Relaxed surfaces of Ba2TiS4 (Pnma)

Miller indices refer to the conventional cell with roughly a = 9.2 Å, b = 6.9 Å, c = 12.3 Å. A slab's termination, or an adsorbate's site, needn't be the most stable one. Unless it was free, the lattice is the bulk crystal's, which may come from another functional.

A (001) slab with H added as an adsorbate (8 Ba, 1 H, 16 S and 4 Ti atoms, net moment 1 μB), relaxed in r2SCAN with the first 14 atoms held:
29
Lattice="6.882 0 0 0 9.094 0 0 0 26.439" pbc="T T F"
Ba 1.721 4.145 6.889
S 0.068 1.514 7.086
S 3.373 1.514 7.086
S 1.721 7.166 7.534
S 5.162 4.774 7.667
Ti 5.162 2.514 7.95
Ba 5.162 7.979 7.968
Ti 1.721 6.621 9.706
Ba 1.721 1.22 9.922
S 1.721 4.385 10.038
S 5.162 1.826 10.112
S 3.485 7.597 10.672
S 6.838 7.597 10.672
Ba 5.162 4.806 11.045
Ba 5.145 0.242 12.965
S 3.432 3.036 13.102
S 6.798 3.119 13.221
Ba 1.761 5.881 13.416
S 1.659 8.992 13.821
S 4.98 6.353 13.927
Ti 1.684 2.139 14.157
Ba 4.982 3.583 15.849
S 5.187 0.407 16.249
S 0.302 5.966 16.245
Ti 5.131 7.218 16.179
S 1.828 2.667 16.325
Ba 1.792 8.768 16.953
H 0.976 5.806 17.408
S 3.615 6.219 17.458

A (001) slab with H added as an adsorbate (8 Ba, 1 H, 16 S and 4 Ti atoms, net moment 1 μB), relaxed in r2SCAN with the first 14 atoms held:
29
Lattice="6.882 0 0 0 9.094 0 0 0 26.439" pbc="T T F"
Ba 1.721 4.145 6.889
S 0.068 1.514 7.086
S 3.373 1.514 7.086
S 1.721 7.166 7.534
S 5.162 4.774 7.667
Ti 5.162 2.514 7.95
Ba 5.162 7.979 7.968
Ti 1.721 6.621 9.706
Ba 1.721 1.22 9.922
S 1.721 4.385 10.038
S 5.162 1.826 10.112
S 3.485 7.597 10.672
S 6.838 7.597 10.672
Ba 5.162 4.806 11.045
Ba 5.142 0.255 12.95
S 3.511 3.081 13.134
S 6.864 3.131 13.201
Ba 1.686 5.923 13.434
S 1.757 9.043 13.8
S 4.857 6.349 13.962
Ti 1.769 2.18 14.166
Ba 5.23 3.582 15.857
Ti 5.53 7.194 16.059
S 5.287 0.385 16.23
S 1.918 2.703 16.339
S 0.654 6.172 16.383
Ba 2.162 8.786 16.944
H 2.938 5.706 17.092
S 4.088 6.145 17.68

A (001) slab (8 Ba, 16 S and 4 Ti atoms), relaxed in r2SCAN with the first 14 atoms held:
28
Lattice="6.882 0 0 0 9.094 0 0 0 26.439" pbc="T T F"
Ba 1.721 4.145 6.889
S 0.068 1.514 7.086
S 3.373 1.514 7.086
S 1.721 7.166 7.534
S 5.162 4.774 7.667
Ti 5.162 2.514 7.95
Ba 5.162 7.979 7.968
Ti 1.721 6.621 9.706
Ba 1.721 1.22 9.922
S 1.721 4.385 10.038
S 5.162 1.826 10.112
S 3.485 7.597 10.672
S 6.838 7.597 10.672
Ba 5.162 4.806 11.045
Ba 5.164 0.255 12.893
S 3.497 3.049 13.278
S 6.851 3.045 13.26
S 5.174 6.372 13.828
S 1.733 8.928 13.907
Ba 1.734 5.762 14.024
Ti 1.728 2.072 14.235
Ba 5.187 3.424 15.972
Ti 5.167 7.055 15.992
S 5.162 0.222 16.274
S 1.708 2.621 16.406
S 0.079 6.057 16.848
S 3.382 6.052 16.862
Ba 1.723 8.69 17.05
